Relaxed crystal structures

CaLa2Ta2N6 (I4/mmm), relaxed in r2SCAN:
{"group": "I4/mmm", "cell": {"a": 4.051, "c": 19.847}, "sites": [["Ca", "2a", 0, 0, 0], ["La", "4e", 0, 0, 0.1781], ["Ta", "4e", 0, 0, 0.4007], ["N", "4e", 0, 0, 0.3041], ["N", "8g", 0, 0.5, 0.0839]]}

CaTa2S4 (Pnnm), relaxed in r2SCAN:
{"group": "Pnnm", "cell": {"a": 13.874, "b": 5.777, "c": 3.425}, "sites": [["Ca", "2a", 0, 0, 0], ["Ta", "4g", 0.2506, 0.6706, 0], ["S", "4g", 0.138, 0.3397, 0], ["S", "4g", 0.3618, 0.3312, 0]]}

CaTa2N4 (C2/m), relaxed in r2SCAN:
{"group": "I2/m", "cell": {"a": 5.385, "b": 3.121, "c": 11.647, "beta": 104.59}, "sites": [["Ca", "2a", 0, 0, 0], ["Ta", "4i", 0.4991, 0, 0.2327], ["N", "4i", 0.7971, 0, 0.1614], ["N", "4i", 0.2343, 0, 0.3535]]}

Ca3MgTa2N6 (C2/m), relaxed in r2SCAN:
{"group": "C2/m", "cell": {"a": 5.544, "b": 9.597, "c": 5.803, "beta": 108.59}, "sites": [["Ta", "4g", 0, 0.1675, 0], ["Mg", "2b", 0, 0.5, 0], ["Ca", "2c", 0, 0, 0.5], ["Ca", "4h", 0, 0.6629, 0.5], ["N", "4i", 0.2164, 0, 0.2106], ["N", "8j", 0.2473, 0.3228, 0.2108]]}

Ca3MgTa2N6 (C2/m), relaxed in HSEsol:
{"group": "C2/m", "cell": {"a": 5.5, "b": 9.52, "c": 5.76, "beta": 108.57}, "sites": [["Ta", "4g", 0, 0.1675, 0], ["Mg", "2b", 0, 0.5, 0], ["Ca", "2c", 0, 0, 0.5], ["Ca", "4h", 0, 0.6627, 0.5], ["N", "4i", 0.2157, 0, 0.2109], ["N", "8j", 0.2479, 0.3223, 0.2111]]}

CaMgTaN3 (Cc), relaxed in r2SCANh:
{"group": "Cc", "cell": {"a": 10.689, "b": 6.219, "c": 5.299, "beta": 89.97}, "sites": [["Ca", "4a", 0.168, 0.3262, 0.02], ["Mg", "4a", 0.8345, 0.3432, 0.0434], ["Ta", "4a", -0.0058, 0.1641, 0.5431], ["N", "4a", 0.1552, 0.2908, 0.4849], ["N", "4a", 0.8602, 0.3409, 0.435], ["N", "4a", 0.9798, 0.135, 0.9116]]}

CaCdTaN3 (Cc), relaxed in r2SCANh:
{"group": "Cc", "cell": {"a": 10.871, "b": 6.343, "c": 5.535, "beta": 89.81}, "sites": [["Ca", "4a", 0.167, 0.3276, 0.02], ["Cd", "4a", 0.8333, 0.3382, 0.0323], ["Ta", "4a", 0.999, 0.1617, 0.5338], ["N", "4a", 0.1484, 0.3062, 0.457], ["N", "4a", 0.8594, 0.3227, 0.4398], ["N", "4a", 0.9945, 0.1236, 0.8872]]}

CaZnTaN3 (Cc), relaxed in r2SCAN:
{"group": "Cc", "cell": {"a": 10.576, "b": 6.085, "c": 5.384, "beta": 90.28}, "sites": [["Ca", "4a", 0.168, 0.3198, 0.02], ["Zn", "4a", 0.8297, 0.3434, 0.0462], ["Ta", "4a", 0.9917, 0.1665, 0.5374], ["N", "4a", 0.1558, 0.2904, 0.4774], ["N", "4a", 0.8597, 0.3515, 0.4181], ["N", "4a", 0.9753, 0.1352, 0.8999]]}

SrCaTaN3 (Cc), relaxed in r2SCANh:
{"group": "Cc", "cell": {"a": 11.48, "b": 6.721, "c": 5.455, "beta": 90.14}, "sites": [["Ca", "4a", 0.165, 0.337, 0.012], ["Sr", "4a", 0.8397, 0.3285, 0.0038], ["Ta", "4a", 0.0067, 0.1564, 0.5328], ["N", "4a", 0.1384, 0.3186, 0.4542], ["N", "4a", 0.8601, 0.2893, 0.482], ["N", "4a", 0.0146, 0.1151, 0.8879]]}

BaCaTaN3 (Cc), relaxed in r2SCANh:
{"group": "Cc", "cell": {"a": 11.542, "b": 6.756, "c": 5.781, "beta": 89.79}, "sites": [["Ca", "4a", 0.165, 0.3374, 0.012], ["Ba", "4a", 0.8434, 0.3226, 0.9967], ["Ta", "4a", 0.0137, 0.1529, 0.5161], ["N", "4a", 0.1322, 0.3315, 0.4193], ["N", "4a", 0.8623, 0.2657, 0.4814], ["N", "4a", 0.0318, 0.1042, 0.8511]]}

BaCaTaN3 (Cc), relaxed in r2SCAN:
{"group": "Cc", "cell": {"a": 11.551, "b": 6.762, "c": 5.79, "beta": 89.77}, "sites": [["Ca", "4a", 0.165, 0.3374, 0.012], ["Ba", "4a", 0.8433, 0.3226, 0.9968], ["Ta", "4a", 0.0137, 0.1527, 0.5159], ["N", "4a", 0.1323, 0.3318, 0.4186], ["N", "4a", 0.8621, 0.2657, 0.4812], ["N", "4a", 0.0319, 0.1046, 0.851]]}

BaCaTaN3 (P21), relaxed in r2SCAN:
{"group": "P2_1", "cell": {"a": 6.676, "b": 5.806, "c": 6.696, "beta": 119.28}, "sites": [["Ba", "2a", 0.1813, 0, 0.4969], ["Ca", "2a", 0.483, 0.9853, 0.156], ["Ta", "2a", 0.1612, 0.4804, 0.147], ["N", "2a", 0.1211, 0.1476, 0.0748], ["N", "2a", 0.2137, 0.5087, 0.4544], ["N", "2a", 0.4234, 0.5816, 0.126]]}

BaCaTaN3 (C2/c), relaxed in r2SCAN:
{"group": "C2/c", "cell": {"a": 6.058, "b": 11.361, "c": 12.386, "beta": 90.19}, "sites": [["Ba", "8f", 0.2693, 0.7098, 0.3558], ["Ca", "8f", 0.2941, 0.3871, 0.4248], ["Ta", "8f", 0.2632, 1.0109, 0.3401], ["N", "4e", 0, 0.9902, 0.25], ["N", "4e", 0, 0.4387, 0.25], ["N", "8f", 0.2936, 0.1741, 0.3797], ["N", "8f", 0.2096, 0.9209, 0.4653]]}

BaCaTaN3 (P21/c), relaxed in r2SCAN:
{"group": "P2_1/c", "cell": {"a": 6.262, "b": 12.567, "c": 6.024, "beta": 114.85}, "sites": [["Ba", "4e", 0.0818, 0.1397, 0.0798], ["Ca", "4e", 0.276, 0.5651, 0.0844], ["Ta", "4e", 0.4756, 0.1649, 0.7831], ["N", "4e", 0.151, 0.1237, 0.616], ["N", "4e", 0.3394, 0.5459, 0.7195], ["N", "4e", 0.4524, 0.711, 0.3779]]}

BaCaTaN3 (C2/c), relaxed in r2SCAN:
{"group": "C2/c", "cell": {"a": 5.967, "b": 11.55, "c": 5.769, "beta": 98.85}, "sites": [["Ba", "4e", 0, 0.2454, 0.25], ["Ca", "4e", 0, 0.9276, 0.25], ["Ta", "4e", 0, 0.5532, 0.25], ["N", "4e", 0, 0.7195, 0.25], ["N", "8f", 0.2215, 0.4684, 0.4948]]}
